Relaxed structures from a DFT study of the etch step HF(g) → F (on 1 Al) + H (on 1 Al and 2 Ru) (HF breaking its H-F bond) on bare RuAl(110)

They can include metastable forms and reference structures, such as a clean host or a free molecule. Learned potentials proposed many of the starting structures, and made any amorphous part.

A slab (Al32FHRu32, net moment 0.1 μB), relaxed in r2SCAN+rVV10 with the first 32 atoms held:
66
Lattice="11.9071 0 0 -5.9535 8.4196 0 0 0 22.5" pbc="T T F"
Al 1.488 0 6
Al 4.465 0 6
Al 7.442 0 6
Al 10.419 0 6
Ru 0 2.105 6
Ru 2.977 2.105 6
Ru 5.954 2.105 6
Ru 8.93 2.105 6
Al -1.488 4.21 6
Al 1.488 4.21 6
Al 4.465 4.21 6
Al 7.442 4.21 6
Ru -2.977 6.315 6
Ru 0 6.315 6
Ru 2.977 6.315 6
Ru 5.954 6.315 6
Ru 0 0 8.105
Ru 2.977 0 8.105
Ru 5.954 0 8.105
Ru 8.93 0 8.105
Al -1.488 2.105 8.105
Al 1.488 2.105 8.105
Al 4.465 2.105 8.105
Al 7.442 2.105 8.105
Ru -2.977 4.21 8.105
Ru 0 4.21 8.105
Ru 2.977 4.21 8.105
Ru 5.954 4.21 8.105
Al -4.465 6.315 8.105
Al -1.488 6.315 8.105
Al 1.488 6.315 8.105
Al 4.465 6.315 8.105
Al 1.487 0.003 10.19
Al 4.467 0.002 10.188
Ru -0.003 2.108 10.193
Ru 2.977 2.108 10.195
Ru 5.957 2.106 10.191
Ru 8.93 2.103 10.193
Al -1.493 4.21 10.188
Al 1.496 4.21 10.202
Al 4.458 4.21 10.21
Al 7.446 4.21 10.184
Ru -2.977 6.317 10.193
Ru -0.003 6.311 10.193
Ru 2.976 6.311 10.195
Ru 5.957 6.314 10.191
Al 1.487 8.416 10.19
Al 4.467 8.418 10.188
Ru 2.982 0.005 12.287
Ru 5.95 0 12.293
Ru 11.903 0 12.293
Al 1.483 2.102 12.276
Al 4.475 2.114 12.271
Al 7.446 2.094 12.284
Al 10.414 2.105 12.283
Ru -0.014 4.21 12.285
Ru 2.964 4.21 12.34
Ru 5.982 4.21 12.293
Ru 8.922 4.21 12.293
Al -4.462 6.325 12.284
Al -1.493 6.315 12.283
Al 1.483 6.317 12.276
Al 4.475 6.305 12.271
Ru 2.982 8.415 12.287
H 4.197 4.214 14.411
F 3.355 4.213 14.845

A slab (Al32FHRu32, net moment 0.2 μB), relaxed in r2SCAN+rVV10 with the first 32 atoms held:
66
Lattice="11.9071 0 0 -5.9535 8.4196 0 0 0 22.5" pbc="T T F"
Al 1.488 0 6
Al 4.465 0 6
Al 7.442 0 6
Al 10.419 0 6
Ru 0 2.105 6
Ru 2.977 2.105 6
Ru 5.954 2.105 6
Ru 8.93 2.105 6
Al -1.488 4.21 6
Al 1.488 4.21 6
Al 4.465 4.21 6
Al 7.442 4.21 6
Ru -2.977 6.315 6
Ru 0 6.315 6
Ru 2.977 6.315 6
Ru 5.954 6.315 6
Ru 0 0 8.105
Ru 2.977 0 8.105
Ru 5.954 0 8.105
Ru 8.93 0 8.105
Al -1.488 2.105 8.105
Al 1.488 2.105 8.105
Al 4.465 2.105 8.105
Al 7.442 2.105 8.105
Ru -2.977 4.21 8.105
Ru 0 4.21 8.105
Ru 2.977 4.21 8.105
Ru 5.954 4.21 8.105
Al -4.465 6.315 8.105
Al -1.488 6.315 8.105
Al 1.488 6.315 8.105
Al 4.465 6.315 8.105
Al 1.486 0.003 10.19
Al 4.467 0.002 10.188
Ru -0.003 2.108 10.192
Ru 2.976 2.108 10.194
Ru 5.957 2.106 10.191
Ru 8.93 2.103 10.192
Al -1.493 4.21 10.188
Al 1.496 4.21 10.201
Al 4.458 4.21 10.211
Al 7.446 4.21 10.184
Ru -2.977 6.317 10.193
Ru -0.003 6.311 10.193
Ru 2.976 6.311 10.194
Ru 5.957 6.313 10.191
Al 1.487 8.416 10.19
Al 4.467 8.418 10.188
Ru 2.982 0.004 12.287
Ru 5.95 0 12.293
Ru 11.904 0 12.293
Al 1.483 2.102 12.275
Al 4.475 2.115 12.27
Al 7.446 2.095 12.284
Al 10.415 2.104 12.283
Ru -0.014 4.21 12.285
Ru 2.963 4.21 12.34
Ru 5.982 4.21 12.294
Ru 8.923 4.21 12.294
Al -4.462 6.325 12.284
Al -1.493 6.315 12.283
Al 1.483 6.318 12.275
Al 4.475 6.305 12.271
Ru 2.982 8.415 12.287
H 4.215 4.205 14.392
F 3.377 4.206 14.837
